Relaxed structures from a DFT study of Al(N(CH3)2)(EtCp) adsorbed on Al/Ir-terminated IrAl(110)

They can include metastable forms and reference structures, such as a clean host or a free molecule. Learned potentials proposed many of the starting structures, and made any amorphous part.

A slab (Al57C9H15Ir56N), relaxed in rev-vdW-DF2 with the first 56 atoms held:
138
Lattice="14.7277 0 0 -4.9092 12.1497 0 0 0 25" pbc="T T F"
Al 3.682 0 6
Al 11.046 0 6
Ir 1.227 0.868 6
Ir 8.591 0.868 6
Al 6.137 1.736 6
Al 13.5 1.736 6
Ir 3.682 2.603 6
Ir 11.046 2.603 6
Al 1.227 3.471 6
Al 8.591 3.471 6
Ir -1.227 4.339 6
Ir 6.137 4.339 6
Al 3.682 5.207 6
Al 11.046 5.207 6
Ir 1.227 6.075 6
Ir 8.591 6.075 6
Al -1.227 6.943 6
Al 6.137 6.943 6
Ir 3.682 7.811 6
Ir 11.046 7.811 6
Al 1.227 8.678 6
Al 8.591 8.678 6
Ir -1.227 9.546 6
Ir 6.137 9.546 6
Al -3.682 10.414 6
Al 3.682 10.414 6
Ir 1.227 11.282 6
Ir 8.591 11.282 6
Al 0 0 8.126
Al 7.364 0 8.126
Ir 4.909 0.868 8.126
Ir 12.273 0.868 8.126
Al 2.455 1.736 8.126
Al 9.819 1.736 8.126
Ir 0 2.603 8.126
Ir 7.364 2.603 8.126
Al 4.909 3.471 8.126
Al 12.273 3.471 8.126
Ir 2.455 4.339 8.126
Ir 9.819 4.339 8.126
Al 0 5.207 8.126
Al 7.364 5.207 8.126
Ir -2.455 6.075 8.126
Ir 4.909 6.075 8.126
Al 2.455 6.943 8.126
Al 9.819 6.943 8.126
Ir 0 7.811 8.126
Ir 7.364 7.811 8.126
Al -2.455 8.678 8.126
Al 4.909 8.678 8.126
Ir 2.455 9.546 8.126
Ir 9.819 9.546 8.126
Al 0 10.414 8.126
Al 7.364 10.414 8.126
Ir -2.455 11.282 8.126
Ir 4.909 11.282 8.126
Ir 1.227 0.871 10.195
Ir 8.585 0.882 10.204
Ir 3.683 2.602 10.198
Ir 11.032 2.615 10.213
Ir -1.225 4.343 10.199
Ir 6.142 4.328 10.198
Ir 1.229 6.074 10.196
Ir 8.593 6.071 10.204
Ir 3.678 7.815 10.194
Ir 11.049 7.809 10.195
Ir -1.229 9.544 10.196
Ir 6.144 9.54 10.194
Ir 1.221 11.279 10.199
Ir 8.594 11.28 10.188
Al 11.041 0.01 10.271
Al 6.128 1.724 10.256
Al 13.499 1.742 10.255
Al 1.231 3.473 10.272
Al 8.601 3.464 10.3
Al 3.683 5.205 10.26
Al 11.05 5.206 10.269
Al -1.226 6.942 10.266
Al 6.133 6.944 10.266
Al 1.225 8.677 10.27
Al 8.6 8.681 10.262
Al -3.681 10.417 10.267
Al 3.68 10.421 10.258
Al -1.232 12.148 10.268
Ir 4.906 0.869 12.27
Ir 12.293 0.874 12.26
Ir -0.004 2.603 12.27
Ir 7.373 2.604 12.324
Ir 2.471 4.343 12.275
Ir 9.79 4.338 12.348
Ir -2.452 6.073 12.276
Ir 4.887 6.08 12.267
Ir -0.006 7.806 12.274
Ir 7.371 7.833 12.282
Ir 2.454 9.556 12.272
Ir 9.828 9.551 12.272
Ir -2.457 11.284 12.275
Ir 4.907 11.276 12.26
Al 7.322 5.228 12.425
Al 0.007 0.001 12.509
Al 7.379 0.02 12.477
Al 2.449 1.742 12.505
Al 4.926 3.465 12.512
Al 12.254 3.472 12.478
Al 0.011 5.2 12.504
Al 9.839 6.939 12.462
Al 2.441 6.953 12.507
Al -2.453 8.686 12.508
Al 4.901 8.684 12.486
Al -0.004 10.409 12.5
Al 7.371 10.435 12.48
Al 9.901 1.663 12.859
Al 8.481 3.369 14.419
H 7.675 7.395 14.423
N 9.718 1.931 14.883
H 11.349 3.273 15.14
H 8.168 0.501 15.177
H 5.18 5.887 15.239
H 9.944 6.761 15.423
H 4.909 12.017 15.417
H 11.74 1.562 15.473
C 7.798 7.131 15.534
C 9.167 0.747 15.57
C 10.96 2.338 15.572
C 6.019 5.272 15.566
C 7.342 5.732 15.737
H 9.506 8.464 15.676
H 5.075 3.268 15.829
C 5.958 3.903 15.884
C 9.233 7.431 15.937
H 7.093 7.826 16.021
C 8.14 4.612 16.154
C 7.245 3.472 16.272
H 10.767 2.507 16.647
H 9.123 4.686 16.624
H 9.077 0.931 16.655
H 7.482 2.526 16.756
H 9.378 7.298 17.021

A slab (Al57C9H15Ir56N), relaxed in rev-vdW-DF2 with the first 56 atoms held:
138
Lattice="14.7277 0 0 -4.9092 12.1497 0 0 0 25" pbc="T T F"
Al 3.682 0 6
Al 11.046 0 6
Ir 1.227 0.868 6
Ir 8.591 0.868 6
Al 6.137 1.736 6
Al 13.5 1.736 6
Ir 3.682 2.603 6
Ir 11.046 2.603 6
Al 1.227 3.471 6
Al 8.591 3.471 6
Ir -1.227 4.339 6
Ir 6.137 4.339 6
Al 3.682 5.207 6
Al 11.046 5.207 6
Ir 1.227 6.075 6
Ir 8.591 6.075 6
Al -1.227 6.943 6
Al 6.137 6.943 6
Ir 3.682 7.811 6
Ir 11.046 7.811 6
Al 1.227 8.678 6
Al 8.591 8.678 6
Ir -1.227 9.546 6
Ir 6.137 9.546 6
Al -3.682 10.414 6
Al 3.682 10.414 6
Ir 1.227 11.282 6
Ir 8.591 11.282 6
Al 0 0 8.126
Al 7.364 0 8.126
Ir 4.909 0.868 8.126
Ir 12.273 0.868 8.126
Al 2.455 1.736 8.126
Al 9.819 1.736 8.126
Ir 0 2.603 8.126
Ir 7.364 2.603 8.126
Al 4.909 3.471 8.126
Al 12.273 3.471 8.126
Ir 2.455 4.339 8.126
Ir 9.819 4.339 8.126
Al 0 5.207 8.126
Al 7.364 5.207 8.126
Ir -2.455 6.075 8.126
Ir 4.909 6.075 8.126
Al 2.455 6.943 8.126
Al 9.819 6.943 8.126
Ir 0 7.811 8.126
Ir 7.364 7.811 8.126
Al -2.455 8.678 8.126
Al 4.909 8.678 8.126
Ir 2.455 9.546 8.126
Ir 9.819 9.546 8.126
Al 0 10.414 8.126
Al 7.364 10.414 8.126
Ir -2.455 11.282 8.126
Ir 4.909 11.282 8.126
Al 11.057 0.011 10.25
Ir 1.225 0.863 10.197
Ir 8.589 0.875 10.186
Ir 3.673 2.597 10.197
Ir 11.043 2.608 10.191
Ir -1.229 4.34 10.196
Ir 6.128 4.353 10.196
Al 3.659 5.187 10.232
Ir 1.225 6.078 10.2
Ir 8.58 6.095 10.208
Ir 3.676 7.814 10.21
Ir 11.05 7.817 10.198
Ir -1.224 9.546 10.2
Ir 6.146 9.544 10.194
Ir 1.244 11.258 10.221
Ir 8.591 11.28 10.198
Al 6.136 1.745 10.261
Al 13.496 1.735 10.269
Al 1.219 3.467 10.268
Al 8.583 3.489 10.272
Al 11.04 5.214 10.261
Al -1.233 6.939 10.262
Al 6.155 6.938 10.29
Al 1.235 8.674 10.293
Al 8.597 8.682 10.26
Al -3.684 10.413 10.268
Al 3.687 10.421 10.274
Al -1.227 12.147 10.269
Ir 4.905 0.882 12.269
Ir 12.267 0.87 12.279
Ir -0.011 2.597 12.274
Ir 7.36 2.627 12.27
Ir 2.452 4.337 12.266
Ir 9.822 4.356 12.27
Ir 4.885 6.071 12.274
Ir 12.265 6.074 12.274
Ir -0.019 7.789 12.271
Ir 9.803 9.539 12.274
Ir -2.468 11.282 12.274
Ir 4.945 11.339 12.251
Ir 7.339 7.814 12.353
Al 4.91 8.736 12.374
Ir 2.45 9.598 12.357
Al 14.71 -0.001 12.506
Al 7.376 0.059 12.46
Al 2.449 1.736 12.497
Al 9.824 1.773 12.501
Al 4.926 3.495 12.477
Al 12.267 3.47 12.514
Al -0.017 5.188 12.494
Al 2.465 6.922 12.519
Al 9.798 6.94 12.487
Al -2.469 8.672 12.505
Al -0.036 10.422 12.477
Al 7.37 10.415 12.525
Al 7.432 5.15 12.892
Al 5.955 6.9 14.294
H 2.448 9.925 14.498
C 3.037 9.002 14.717
N 7.143 5.518 14.947
H 1.411 7.482 15.016
C 2.464 7.74 15.127
H 5.026 9.905 15.138
H 5.676 3.995 15.175
H 8.754 6.885 15.191
C 4.368 9.038 15.176
H 3.672 4.896 15.575
H 9.147 5.19 15.606
H 7.321 3.522 15.662
C 6.593 4.352 15.664
H 1.219 5.203 15.654
C 8.363 5.966 15.653
C 3.426 6.989 15.784
C 4.665 7.767 15.794
C 3.254 5.604 16.319
C 1.802 5.209 16.587
H 5.39 7.684 16.616
H 6.355 4.609 16.712
H 8.141 6.175 16.715
H 1.75 4.196 17.009
H 3.864 5.482 17.232
H 1.32 5.904 17.291

A slab (Al57C9H15Ir56N), relaxed in rev-vdW-DF2 with the first 56 atoms held:
138
Lattice="14.7277 0 0 -4.9092 12.1497 0 0 0 25" pbc="T T F"
Al 3.682 0 6
Al 11.046 0 6
Ir 1.227 0.868 6
Ir 8.591 0.868 6
Al 6.137 1.736 6
Al 13.5 1.736 6
Ir 3.682 2.603 6
Ir 11.046 2.603 6
Al 1.227 3.471 6
Al 8.591 3.471 6
Ir -1.227 4.339 6
Ir 6.137 4.339 6
Al 3.682 5.207 6
Al 11.046 5.207 6
Ir 1.227 6.075 6
Ir 8.591 6.075 6
Al -1.227 6.943 6
Al 6.137 6.943 6
Ir 3.682 7.811 6
Ir 11.046 7.811 6
Al 1.227 8.678 6
Al 8.591 8.678 6
Ir -1.227 9.546 6
Ir 6.137 9.546 6
Al -3.682 10.414 6
Al 3.682 10.414 6
Ir 1.227 11.282 6
Ir 8.591 11.282 6
Al 0 0 8.126
Al 7.364 0 8.126
Ir 4.909 0.868 8.126
Ir 12.273 0.868 8.126
Al 2.455 1.736 8.126
Al 9.819 1.736 8.126
Ir 0 2.603 8.126
Ir 7.364 2.603 8.126
Al 4.909 3.471 8.126
Al 12.273 3.471 8.126
Ir 2.455 4.339 8.126
Ir 9.819 4.339 8.126
Al 0 5.207 8.126
Al 7.364 5.207 8.126
Ir -2.455 6.075 8.126
Ir 4.909 6.075 8.126
Al 2.455 6.943 8.126
Al 9.819 6.943 8.126
Ir 0 7.811 8.126
Ir 7.364 7.811 8.126
Al -2.455 8.678 8.126
Al 4.909 8.678 8.126
Ir 2.455 9.546 8.126
Ir 9.819 9.546 8.126
Al 0 10.414 8.126
Al 7.364 10.414 8.126
Ir -2.455 11.282 8.126
Ir 4.909 11.282 8.126
Ir 1.227 0.864 10.195
Ir 8.592 0.864 10.198
Ir 3.685 2.604 10.182
Ir 11.045 2.601 10.196
Ir -1.233 4.34 10.2
Ir 6.141 4.333 10.187
Ir 1.219 6.096 10.212
Ir 8.594 6.073 10.195
Ir 3.67 7.816 10.209
Ir 11.047 7.808 10.198
Ir -1.227 9.545 10.208
Ir 6.139 9.55 10.197
Ir 1.234 11.269 10.202
Ir 8.589 11.281 10.196
Al 3.687 0.006 10.265
Al 6.143 1.733 10.256
Al 13.498 1.736 10.27
Al 1.222 3.478 10.251
Al 8.59 3.468 10.271
Al 3.678 5.216 10.266
Al 11.044 5.205 10.267
Al -1.232 6.94 10.265
Al 6.139 6.947 10.251
Al 1.234 8.674 10.31
Al 8.591 8.675 10.267
Al -3.686 10.409 10.263
Al 3.685 10.412 10.266
Al 6.133 12.148 10.267
Ir 2.451 4.327 12.25
Ir 4.943 6.071 12.25
Ir 4.928 0.891 12.263
Ir 12.261 0.863 12.274
Ir 0.005 2.613 12.27
Ir 7.358 2.594 12.276
Ir 9.821 4.336 12.273
Ir 12.271 6.074 12.274
Ir 7.361 7.804 12.27
Ir 2.451 9.535 12.347
Ir 9.814 9.54 12.27
Ir -2.472 11.295 12.279
Ir 4.899 11.276 12.275
Ir 0.009 7.835 12.352
Al 14.701 0.01 12.475
Al 9.807 1.734 12.504
Al 2.465 1.751 12.461
Al 4.913 3.483 12.491
Al 12.277 3.464 12.498
Al 0.013 5.235 12.478
Al 7.376 5.196 12.508
Al 9.808 6.94 12.507
Al -2.445 8.669 12.492
Al 4.902 8.673 12.476
Al 7.359 10.402 12.505
Al -0.01 10.46 12.466
Al 2.455 12.139 12.518
Al 2.544 6.86 12.816
H -2.403 11.299 14.327
Al 1.19 8.544 14.443
N 2.401 7.058 14.84
H 0.809 5.673 15.141
H 4.063 8.356 15.121
H 2.444 4.972 15.296
H 3.618 1.135 15.388
H 4.422 6.628 15.388
C 1.831 5.868 15.502
C 3.659 7.415 15.524
C -2.242 11.329 15.471
H 0.668 11.891 15.515
H 1.85 1.192 15.595
C -1.054 10.501 15.803
C 0.295 10.902 15.777
C 2.762 0.643 15.877
H -3.16 10.859 15.86
C -1.094 9.137 16.188
C 1.114 9.8 16.175
H -1.995 8.528 16.262
C 0.216 8.692 16.451
H 2.151 9.874 16.507
H 1.786 6.015 16.596
H 3.484 7.55 16.607
H 0.487 7.755 16.933
H 2.898 0.734 16.966

A slab (Al57C9H15Ir56N), relaxed in rev-vdW-DF2 with the first 56 atoms held:
138
Lattice="14.7277 0 0 -4.9092 12.1497 0 0 0 25" pbc="T T F"
Al 3.682 0 6
Al 11.046 0 6
Ir 1.227 0.868 6
Ir 8.591 0.868 6
Al 6.137 1.736 6
Al 13.5 1.736 6
Ir 3.682 2.603 6
Ir 11.046 2.603 6
Al 1.227 3.471 6
Al 8.591 3.471 6
Ir -1.227 4.339 6
Ir 6.137 4.339 6
Al 3.682 5.207 6
Al 11.046 5.207 6
Ir 1.227 6.075 6
Ir 8.591 6.075 6
Al -1.227 6.943 6
Al 6.137 6.943 6
Ir 3.682 7.811 6
Ir 11.046 7.811 6
Al 1.227 8.678 6
Al 8.591 8.678 6
Ir -1.227 9.546 6
Ir 6.137 9.546 6
Al -3.682 10.414 6
Al 3.682 10.414 6
Ir 1.227 11.282 6
Ir 8.591 11.282 6
Al 0 0 8.126
Al 7.364 0 8.126
Ir 4.909 0.868 8.126
Ir 12.273 0.868 8.126
Al 2.455 1.736 8.126
Al 9.819 1.736 8.126
Ir 0 2.603 8.126
Ir 7.364 2.603 8.126
Al 4.909 3.471 8.126
Al 12.273 3.471 8.126
Ir 2.455 4.339 8.126
Ir 9.819 4.339 8.126
Al 0 5.207 8.126
Al 7.364 5.207 8.126
Ir -2.455 6.075 8.126
Ir 4.909 6.075 8.126
Al 2.455 6.943 8.126
Al 9.819 6.943 8.126
Ir 0 7.811 8.126
Ir 7.364 7.811 8.126
Al -2.455 8.678 8.126
Al 4.909 8.678 8.126
Ir 2.455 9.546 8.126
Ir 9.819 9.546 8.126
Al 0 10.414 8.126
Al 7.364 10.414 8.126
Ir -2.455 11.282 8.126
Ir 4.909 11.282 8.126
Ir 1.23 0.868 10.184
Ir 8.59 0.866 10.196
Ir 3.687 2.599 10.188
Ir 11.04 2.602 10.199
Ir 6.138 4.34 10.195
Ir -1.233 4.357 10.21
Ir 1.215 6.081 10.21
Ir 8.592 6.072 10.198
Ir 3.684 7.813 10.199
Ir 11.054 7.802 10.201
Ir -1.222 9.535 10.203
Ir 6.137 9.546 10.196
Ir 1.23 11.279 10.197
Ir 8.587 11.287 10.192
Al 3.688 -0.001 10.256
Al 11.043 -0.001 10.271
Al 6.137 1.735 10.271
Al 13.496 1.741 10.252
Al 1.223 3.478 10.269
Al 8.589 3.47 10.266
Al 3.683 5.212 10.252
Al 11.043 5.202 10.265
Al -1.22 6.938 10.306
Al 6.138 6.943 10.272
Al 1.23 8.677 10.268
Al 8.59 8.676 10.257
Al -3.682 10.417 10.261
Al 3.682 10.412 10.267
Ir 4.906 0.861 12.275
Ir 12.278 0.878 12.271
Ir -0.006 2.584 12.253
Ir 7.367 2.603 12.274
Ir 2.484 4.336 12.253
Ir 9.816 4.338 12.272
Ir -2.439 6.092 12.346
Ir 4.904 6.069 12.27
Ir -0.015 7.798 12.345
Ir 7.375 7.815 12.274
Ir 2.45 9.543 12.275
Ir 9.796 9.552 12.257
Ir -2.442 11.301 12.256
Ir 4.902 11.275 12.274
Al 7.358 0.002 12.506
Al 2.457 1.744 12.488
Al 9.822 1.727 12.498
Al 4.921 3.461 12.507
Al 12.287 3.498 12.475
Al 7.355 5.212 12.5
Al 2.439 6.94 12.477
Al 9.836 6.939 12.483
Al -2.489 8.72 12.483
Al 4.915 8.668 12.504
Al 0.004 10.404 12.496
Al 7.352 10.425 12.507
Al -4.905 12.146 12.487
Al 0.084 5.113 12.833
Al -1.26 6.82 14.442
N -0.071 5.326 14.856
H 13.044 3.964 15.142
H 1.612 6.597 15.134
H 9.257 7.11 15.111
H 10.585 9.572 15.149
H -0.063 3.252 15.366
H 1.938 4.865 15.421
H 10.459 4.89 15.399
H -1.542 10.176 15.371
C -0.672 4.159 15.531
C 1.189 5.668 15.545
C -3.364 8.91 15.531
C -2.004 9.229 15.647
C 9.833 6.877 16.031
C 11.155 7.578 15.974
H 8.899 4.926 16.247
C 9.907 5.365 16.226
C -1.313 8.093 16.162
C -2.315 7.059 16.373
H -0.75 4.336 16.618
H 1.009 5.818 16.625
H -0.303 8.093 16.574
H 9.233 7.33 16.842
H -2.154 6.122 16.903
H 10.405 5.103 17.172

A slab (Al57C9H15Ir56N), relaxed in rev-vdW-DF2 with the first 56 atoms held:
138
Lattice="14.7277 0 0 -4.9092 12.1497 0 0 0 25" pbc="T T F"
Al 3.682 0 6
Al 11.046 0 6
Ir 1.227 0.868 6
Ir 8.591 0.868 6
Al 6.137 1.736 6
Al 13.5 1.736 6
Ir 3.682 2.603 6
Ir 11.046 2.603 6
Al 1.227 3.471 6
Al 8.591 3.471 6
Ir -1.227 4.339 6
Ir 6.137 4.339 6
Al 3.682 5.207 6
Al 11.046 5.207 6
Ir 1.227 6.075 6
Ir 8.591 6.075 6
Al -1.227 6.943 6
Al 6.137 6.943 6
Ir 3.682 7.811 6
Ir 11.046 7.811 6
Al 1.227 8.678 6
Al 8.591 8.678 6
Ir -1.227 9.546 6
Ir 6.137 9.546 6
Al -3.682 10.414 6
Al 3.682 10.414 6
Ir 1.227 11.282 6
Ir 8.591 11.282 6
Al 0 0 8.126
Al 7.364 0 8.126
Ir 4.909 0.868 8.126
Ir 12.273 0.868 8.126
Al 2.455 1.736 8.126
Al 9.819 1.736 8.126
Ir 0 2.603 8.126
Ir 7.364 2.603 8.126
Al 4.909 3.471 8.126
Al 12.273 3.471 8.126
Ir 2.455 4.339 8.126
Ir 9.819 4.339 8.126
Al 0 5.207 8.126
Al 7.364 5.207 8.126
Ir -2.455 6.075 8.126
Ir 4.909 6.075 8.126
Al 2.455 6.943 8.126
Al 9.819 6.943 8.126
Ir 0 7.811 8.126
Ir 7.364 7.811 8.126
Al -2.455 8.678 8.126
Al 4.909 8.678 8.126
Ir 2.455 9.546 8.126
Ir 9.819 9.546 8.126
Al 0 10.414 8.126
Al 7.364 10.414 8.126
Ir -2.455 11.282 8.126
Ir 4.909 11.282 8.126
Ir 1.211 0.902 10.216
Ir 8.595 0.865 10.199
Ir 3.682 2.606 10.196
Ir 11.057 2.577 10.229
Al 8.582 3.466 10.248
Ir -1.208 4.317 10.228
Ir 6.135 4.335 10.196
Ir 1.232 6.072 10.2
Ir 8.591 6.063 10.194
Ir 3.683 7.809 10.193
Ir 11.056 7.8 10.197
Ir -1.22 9.542 10.195
Ir 6.131 9.549 10.194
Ir 1.229 11.285 10.194
Ir 8.565 11.309 10.218
Al 6.137 1.734 10.268
Al 13.496 1.729 10.293
Al 1.24 3.479 10.286
Al 3.688 5.209 10.262
Al 11.046 5.213 10.283
Al -1.217 6.948 10.252
Al 6.138 6.94 10.265
Al 1.229 8.679 10.272
Al 8.59 8.674 10.257
Al -3.676 10.405 10.261
Al 3.678 10.411 10.261
Al -1.226 12.147 10.258
Al 6.13 12.141 10.299
Ir 4.913 0.859 12.272
Ir 7.373 2.614 12.267
Ir 9.813 4.35 12.318
Ir 2.482 4.359 12.282
Ir -2.442 6.084 12.318
Ir 4.912 6.069 12.273
Ir -0.013 7.812 12.277
Ir 7.354 7.803 12.269
Ir 2.46 9.547 12.273
Ir 9.809 9.532 12.263
Ir -2.434 11.282 12.266
Ir 4.877 11.259 12.286
Ir 12.305 0.877 12.448
Al 2.493 1.74 12.446
Al 9.811 1.744 12.449
Ir -0.021 2.586 12.4
Al 12.274 3.462 12.41
Al -4.858 12.077 12.379
Al 4.928 3.47 12.506
Al 0.01 5.232 12.46
Al 7.368 5.216 12.523
Al 2.463 6.962 12.511
Al 9.8 6.955 12.451
Al -2.464 8.687 12.525
Al 4.899 8.657 12.521
Al 0.01 10.407 12.514
Al 7.34 10.376 12.458
Al 2.437 12.146 12.504
Al 11.257 4.822 14.319
C 13.326 0.814 14.416
C -0.202 1.713 14.411
C -0.685 3.076 14.471
C 12.126 1.623 14.577
C 12.544 3.088 14.73
H 0.724 1.393 14.896
H 9.157 1.946 14.885
H -0.071 3.857 14.927
H 8.486 11.985 14.901
H 10.806 0.04 15.199
H 9.048 6.367 15.279
C 11.072 1.059 15.526
C 9.804 1.87 15.773
H 12.383 3.368 15.793
N 10.921 5.614 15.911
H 10.021 2.9 16.099
C 9.762 6.466 16.112
H 10.042 7.535 16.196
H 11.591 0.949 16.5
H 9.205 1.388 16.56
H -1.964 5.12 16.834
C 11.863 5.727 17.007
H 9.224 6.191 17.041
H -2.528 6.774 17.145
H 11.41 5.402 17.965

A slab (Al57C9H15Ir56N), relaxed in rev-vdW-DF2 with the first 56 atoms held:
138
Lattice="14.7277 0 0 -4.9092 12.1497 0 0 0 25" pbc="T T F"
Al 3.682 0 6
Al 11.046 0 6
Ir 1.227 0.868 6
Ir 8.591 0.868 6
Al 6.137 1.736 6
Al 13.5 1.736 6
Ir 3.682 2.603 6
Ir 11.046 2.603 6
Al 1.227 3.471 6
Al 8.591 3.471 6
Ir -1.227 4.339 6
Ir 6.137 4.339 6
Al 3.682 5.207 6
Al 11.046 5.207 6
Ir 1.227 6.075 6
Ir 8.591 6.075 6
Al -1.227 6.943 6
Al 6.137 6.943 6
Ir 3.682 7.811 6
Ir 11.046 7.811 6
Al 1.227 8.678 6
Al 8.591 8.678 6
Ir -1.227 9.546 6
Ir 6.137 9.546 6
Al -3.682 10.414 6
Al 3.682 10.414 6
Ir 1.227 11.282 6
Ir 8.591 11.282 6
Al 0 0 8.126
Al 7.364 0 8.126
Ir 4.909 0.868 8.126
Ir 12.273 0.868 8.126
Al 2.455 1.736 8.126
Al 9.819 1.736 8.126
Ir 0 2.603 8.126
Ir 7.364 2.603 8.126
Al 4.909 3.471 8.126
Al 12.273 3.471 8.126
Ir 2.455 4.339 8.126
Ir 9.819 4.339 8.126
Al 0 5.207 8.126
Al 7.364 5.207 8.126
Ir -2.455 6.075 8.126
Ir 4.909 6.075 8.126
Al 2.455 6.943 8.126
Al 9.819 6.943 8.126
Ir 0 7.811 8.126
Ir 7.364 7.811 8.126
Al -2.455 8.678 8.126
Al 4.909 8.678 8.126
Ir 2.455 9.546 8.126
Ir 9.819 9.546 8.126
Al 0 10.414 8.126
Al 7.364 10.414 8.126
Ir -2.455 11.282 8.126
Ir 4.909 11.282 8.126
Al 3.695 0.007 10.245
Ir 1.24 0.857 10.192
Ir 8.591 0.867 10.193
Ir 3.69 2.6 10.195
Ir 11.04 2.603 10.194
Ir 6.139 4.343 10.194
Ir -1.256 4.365 10.214
Ir 1.214 6.108 10.216
Ir 8.594 6.071 10.199
Ir 3.681 7.813 10.198
Ir 11.06 7.783 10.232
Al 8.583 8.671 10.243
Ir -1.207 9.526 10.231
Ir 6.136 9.541 10.195
Ir 1.232 11.279 10.201
Ir 8.591 11.271 10.197
Al 6.14 1.738 10.274
Al 13.5 1.732 10.254
Al 1.233 3.463 10.259
Al 8.588 3.468 10.26
Al 3.685 5.205 10.259
Al 11.037 5.197 10.297
Al -1.227 6.938 10.292
Al 6.139 6.943 10.272
Al 1.237 8.684 10.293
Al -3.684 10.418 10.285
Al 3.686 10.415 10.262
Al 6.136 12.145 10.267
Ir 4.896 0.866 12.272
Ir 12.269 0.861 12.271
Ir -0.009 2.591 12.258
Ir 7.375 2.612 12.274
Ir 2.478 4.334 12.267
Ir 9.785 4.313 12.287
Ir 4.915 6.066 12.273
Ir 7.379 7.832 12.273
Ir 9.795 9.538 12.308
Ir 2.479 9.566 12.285
Ir -2.451 11.301 12.321
Ir 4.905 11.274 12.272
Al 14.716 0.014 12.446
Al 12.245 3.432 12.446
Al 0.058 5.139 12.375
Ir -2.409 6.069 12.426
Ir -0.022 7.771 12.418
Al -2.458 8.675 12.407
Al 7.371 0.024 12.507
Al 2.44 1.74 12.524
Al 9.812 1.711 12.524
Al 4.923 3.464 12.509
Al 7.351 5.214 12.512
Al 2.494 6.946 12.457
Al 9.8 6.93 12.457
Al 4.931 8.676 12.51
Al 0.002 10.431 12.461
Al 7.353 10.426 12.534
Al -3.411 10.121 14.298
C -0.285 6.894 14.44
C -1.514 6.014 14.481
C -2.659 6.907 14.466
C -0.71 8.278 14.467
C -2.215 8.346 14.675
H 0.633 6.559 14.929
H 11.138 6.582 14.943
H -0.084 9.039 14.941
H -0.722 4.06 15.001
H 12.26 4.241 15.215
H 0.778 0.545 15.341
C -1.504 4.764 15.34
H -2.391 8.614 15.739
N -4.081 10.655 15.892
C -4.519 12.021 16.12
H 9.103 12.108 16.127
H 10.458 8.715 16.722
C -1.288 5.104 16.821
C 10.151 9.754 16.916
H -0.317 5.592 16.986
H 9.044 9.762 16.963
H 0.758 0.246 17.096
H -2.075 5.778 17.191
H -1.311 4.188 17.429
H 10.525 10.039 17.919
